Relaxed structures from a DFT study of the reaction MoCl5* → MoCl4* + Cl* on Si-terminated Mo3Si(110) precovered with 5.2 I per nm²

They can include metastable forms and reference structures, such as a clean host or a free molecule. Learned potentials proposed many of the starting structures, and made any amorphous part.

A slab (I7Mo48Si24), relaxed in rev-vdW-DF2 with the first 32 atoms held:
79
Lattice="11.9807 0 0 -3.9936 11.2955 0 0 0 22.5" pbc="T T F"
Si 5.99 0 6
Si 9.984 1.412 6
Si 1.997 2.824 6
Si 5.99 4.236 6
Si -1.997 5.648 6
Si 1.997 7.06 6
Si 5.99 8.472 6
Si -1.997 9.884 6
Mo 0.499 0.706 6.865
Mo 3.494 0.706 6.865
Mo -0.499 3.53 6.865
Mo 8.486 3.53 6.865
Mo 4.493 6.354 6.865
Mo 7.488 6.354 6.865
Mo 0.499 9.178 6.865
Mo 3.494 9.178 6.865
Mo 7.987 0.706 7.729
Mo 5.99 2.118 7.729
Mo 3.994 3.53 7.729
Mo 1.997 4.942 7.729
Mo 0 6.354 7.729
Mo -1.997 7.766 7.729
Mo 7.987 9.178 7.729
Mo 5.99 10.589 7.729
Mo 1.498 2.118 8.594
Mo 10.483 2.118 8.594
Mo 6.489 4.942 8.594
Mo 9.485 4.942 8.594
Mo 2.496 7.766 8.594
Mo 5.491 7.766 8.594
Mo -1.498 10.589 8.594
Mo 1.498 10.589 8.594
Si 11.979 0 9.445
Si 3.988 1.409 9.433
Si 7.984 2.821 9.439
Si -0.009 4.246 9.431
Si 3.986 5.652 9.445
Si 7.984 7.067 9.444
Si -0.005 8.471 9.444
Si 3.994 9.88 9.44
Mo 9.427 0.622 10.323
Mo 6.566 0.776 10.315
Mo 5.426 3.455 10.316
Mo 2.529 3.631 10.312
Mo 1.433 6.274 10.331
Mo -1.447 6.444 10.328
Mo -2.562 9.104 10.326
Mo 6.541 9.264 10.329
Mo 2.002 0.717 11.143
Mo 0.005 2.13 11.116
Mo 9.978 3.527 11.124
Mo 7.983 4.939 11.125
Mo 5.982 6.341 11.131
Mo 3.987 7.754 11.135
Mo 1.997 9.175 11.13
Mo 0.007 10.594 11.131
Mo 4.418 2.022 12.049
Mo 7.598 2.258 12.12
Mo 0.383 4.766 12.112
Mo 8.38 7.601 12.126
Mo -0.372 7.933 12.133
Mo 4.386 10.418 12.132
Mo 7.618 10.754 12.13
Mo 3.609 5.047 12.166
Si 5.993 0.074 12.699
Si 9.937 1.391 12.691
Si 2.065 2.897 12.686
Si 5.942 4.203 12.717
Si -2.004 5.707 12.695
Si 1.944 7.03 12.701
Si 5.992 8.524 12.699
Si -2.05 9.855 12.702
I 11.249 0.458 14.836
I -0.694 4.796 14.828
I 7.311 7.628 14.838
I 3.36 10.426 14.836
I 7.195 3.252 14.86
I 3.22 6.086 14.863
I -0.745 8.923 14.852

A slab (I7Mo48Si24), relaxed in rev-vdW-DF2 with the first 32 atoms held:
79
Lattice="11.9807 0 0 -3.9936 11.2955 0 0 0 22.5" pbc="T T F"
Si 5.99 0 6
Si 9.984 1.412 6
Si 1.997 2.824 6
Si 5.99 4.236 6
Si -1.997 5.648 6
Si 1.997 7.06 6
Si 5.99 8.472 6
Si -1.997 9.884 6
Mo 0.499 0.706 6.865
Mo 3.494 0.706 6.865
Mo -0.499 3.53 6.865
Mo 8.486 3.53 6.865
Mo 4.493 6.354 6.865
Mo 7.488 6.354 6.865
Mo 0.499 9.178 6.865
Mo 3.494 9.178 6.865
Mo 7.987 0.706 7.729
Mo 5.99 2.118 7.729
Mo 3.994 3.53 7.729
Mo 1.997 4.942 7.729
Mo 0 6.354 7.729
Mo -1.997 7.766 7.729
Mo 7.987 9.178 7.729
Mo 5.99 10.589 7.729
Mo 1.498 2.118 8.594
Mo 10.483 2.118 8.594
Mo 6.489 4.942 8.594
Mo 9.485 4.942 8.594
Mo 2.496 7.766 8.594
Mo 5.491 7.766 8.594
Mo -1.498 10.589 8.594
Mo 1.498 10.589 8.594
Si -0.003 0.011 9.437
Si 3.992 1.414 9.444
Si 7.983 2.82 9.438
Si 0.01 4.245 9.436
Si 3.981 5.646 9.439
Si 7.99 7.068 9.441
Si 0.002 8.481 9.449
Si 3.991 9.88 9.434
Mo 9.407 0.612 10.34
Mo 6.546 0.777 10.318
Mo 5.426 3.447 10.318
Mo 2.542 3.616 10.326
Mo 1.434 6.289 10.328
Mo -1.441 6.452 10.32
Mo -2.558 9.104 10.325
Mo 6.552 9.27 10.319
Mo 1.993 0.693 11.137
Mo 0.002 2.113 11.141
Mo 9.985 3.566 11.097
Mo 7.98 4.946 11.123
Mo 5.985 6.335 11.105
Mo 3.999 7.785 11.13
Mo 0.008 10.597 11.129
Mo 2.023 9.209 11.167
Mo 4.383 1.946 12.119
Mo 7.583 2.276 12.131
Mo 0.394 4.778 12.12
Mo 3.614 5.099 12.124
Mo 8.392 7.598 12.128
Mo -0.366 7.939 12.136
Mo 7.563 10.707 12.123
Mo 4.471 10.486 12.239
Si 9.94 1.508 12.616
Si 6.069 0.092 12.703
Si 2.005 2.891 12.702
Si 5.924 4.201 12.697
Si -1.979 5.718 12.692
Si 1.946 7.041 12.701
Si 5.996 8.425 12.656
Si -2.064 9.851 12.715
I 6.074 11.108 14.674
I 3.279 1.954 14.849
I -0.686 4.763 14.833
I 3.234 6.108 14.846
I 7.332 7.517 14.834
I 7.248 3.208 14.872
I -0.703 8.893 14.851

A slab (I7Mo48Si24), relaxed in rev-vdW-DF2 with the first 32 atoms held:
79
Lattice="11.9807 0 0 -3.9936 11.2955 0 0 0 22.5" pbc="T T F"
Si 5.99 0 6
Si 9.984 1.412 6
Si 1.997 2.824 6
Si 5.99 4.236 6
Si -1.997 5.648 6
Si 1.997 7.06 6
Si 5.99 8.472 6
Si -1.997 9.884 6
Mo 0.499 0.706 6.865
Mo 3.494 0.706 6.865
Mo -0.499 3.53 6.865
Mo 8.486 3.53 6.865
Mo 4.493 6.354 6.865
Mo 7.488 6.354 6.865
Mo 0.499 9.178 6.865
Mo 3.494 9.178 6.865
Mo 7.987 0.706 7.729
Mo 5.99 2.118 7.729
Mo 3.994 3.53 7.729
Mo 1.997 4.942 7.729
Mo 0 6.354 7.729
Mo -1.997 7.766 7.729
Mo 7.987 9.178 7.729
Mo 5.99 10.589 7.729
Mo 1.498 2.118 8.594
Mo 10.483 2.118 8.594
Mo 6.489 4.942 8.594
Mo 9.485 4.942 8.594
Mo 2.496 7.766 8.594
Mo 5.491 7.766 8.594
Mo -1.498 10.589 8.594
Mo 1.498 10.589 8.594
Si 3.998 1.416 9.434
Si 7.974 2.826 9.444
Si 0.01 4.229 9.427
Si 7.971 7.054 9.442
Si 0.014 8.464 9.447
Si 3.992 9.874 9.448
Si 7.98 11.292 9.438
Si 3.997 5.654 9.458
Mo 9.418 0.625 10.314
Mo 6.56 0.778 10.326
Mo 5.413 3.469 10.33
Mo 2.565 3.629 10.33
Mo 1.461 6.255 10.339
Mo -1.42 6.421 10.301
Mo -2.552 9.095 10.305
Mo 6.519 9.266 10.326
Mo 2.001 0.703 11.107
Mo -0.002 2.11 11.12
Mo 9.98 3.524 11.106
Mo 8.003 4.951 11.127
Mo 1.998 9.189 11.127
Mo -0.006 10.584 11.118
Mo 5.977 6.34 11.182
Mo 3.984 7.751 11.16
Mo 8.425 7.668 12.049
Mo 4.358 1.959 12.103
Mo 7.638 2.26 12.11
Mo 0.38 4.73 12.107
Mo -0.471 7.911 12.123
Mo 7.591 10.741 12.104
Mo 4.377 10.446 12.17
Mo 3.606 5.095 12.321
Si 6.048 0.03 12.707
Si 9.94 1.329 12.674
Si 2.048 2.878 12.667
Si 5.959 4.191 12.705
Si -1.973 5.728 12.704
Si 1.981 7.024 12.697
Si 6.062 8.504 12.72
Si -2.019 9.834 12.71
I 4.62 0.888 14.788
I 7.397 3.442 14.777
I -0.628 4.497 14.789
I 0.734 8.037 14.765
I -3.311 10.765 14.848
I 4.728 9.49 14.873
I 3.636 5.149 15.094

A slab (I7Mo48Si24), relaxed in rev-vdW-DF2 with the first 32 atoms held:
79
Lattice="11.9807 0 0 -3.9936 11.2955 0 0 0 22.5" pbc="T T F"
Si 5.99 0 6
Si 9.984 1.412 6
Si 1.997 2.824 6
Si 5.99 4.236 6
Si -1.997 5.648 6
Si 1.997 7.06 6
Si 5.99 8.472 6
Si -1.997 9.884 6
Mo 0.499 0.706 6.865
Mo 3.494 0.706 6.865
Mo -0.499 3.53 6.865
Mo 8.486 3.53 6.865
Mo 4.493 6.354 6.865
Mo 7.488 6.354 6.865
Mo 0.499 9.178 6.865
Mo 3.494 9.178 6.865
Mo 7.987 0.706 7.729
Mo 5.99 2.118 7.729
Mo 3.994 3.53 7.729
Mo 1.997 4.942 7.729
Mo 0 6.354 7.729
Mo -1.997 7.766 7.729
Mo 7.987 9.178 7.729
Mo 5.99 10.589 7.729
Mo 1.498 2.118 8.594
Mo 10.483 2.118 8.594
Mo 6.489 4.942 8.594
Mo 9.485 4.942 8.594
Mo 2.496 7.766 8.594
Mo 5.491 7.766 8.594
Mo -1.498 10.589 8.594
Mo 1.498 10.589 8.594
Si 0.009 0 9.432
Si 7.973 2.834 9.428
Si 0.009 4.236 9.441
Si 3.992 5.648 9.444
Si 7.99 7.068 9.436
Si 0.006 8.478 9.449
Si 3.98 9.89 9.445
Si 3.994 1.41 9.455
Mo 9.396 0.641 10.301
Mo 6.536 0.801 10.335
Mo 5.412 3.437 10.343
Mo 2.569 3.598 10.325
Mo 1.428 6.282 10.328
Mo -1.429 6.433 10.312
Mo -2.525 9.088 10.319
Mo 6.54 9.261 10.314
Mo -0.011 2.105 11.102
Mo 9.982 3.53 11.114
Mo 7.992 4.957 11.106
Mo 5.991 6.356 11.123
Mo 4.004 7.779 11.129
Mo 2.003 9.18 11.137
Mo 2.006 0.713 11.164
Mo 0.004 10.594 11.155
Mo 7.56 10.694 12.043
Mo 7.647 2.303 12.102
Mo 0.339 4.792 12.11
Mo 3.627 5.086 12.127
Mo 8.386 7.622 12.104
Mo -0.381 7.907 12.17
Mo 4.444 10.447 12.154
Mo 4.335 1.936 12.282
Si 6.008 0.045 12.694
Si 9.958 1.324 12.669
Si 1.996 2.87 12.697
Si 5.949 4.212 12.697
Si -1.96 5.734 12.671
Si 1.943 7.028 12.706
Si 6.003 8.529 12.716
Si -2.063 9.847 12.713
I 7.467 3.408 14.773
I 0.486 3.608 14.777
I 3.326 6.156 14.805
I 3.323 10.501 14.837
I 7.313 7.673 14.854
I -0.727 8.854 14.87
I 4.07 1.719 15.032
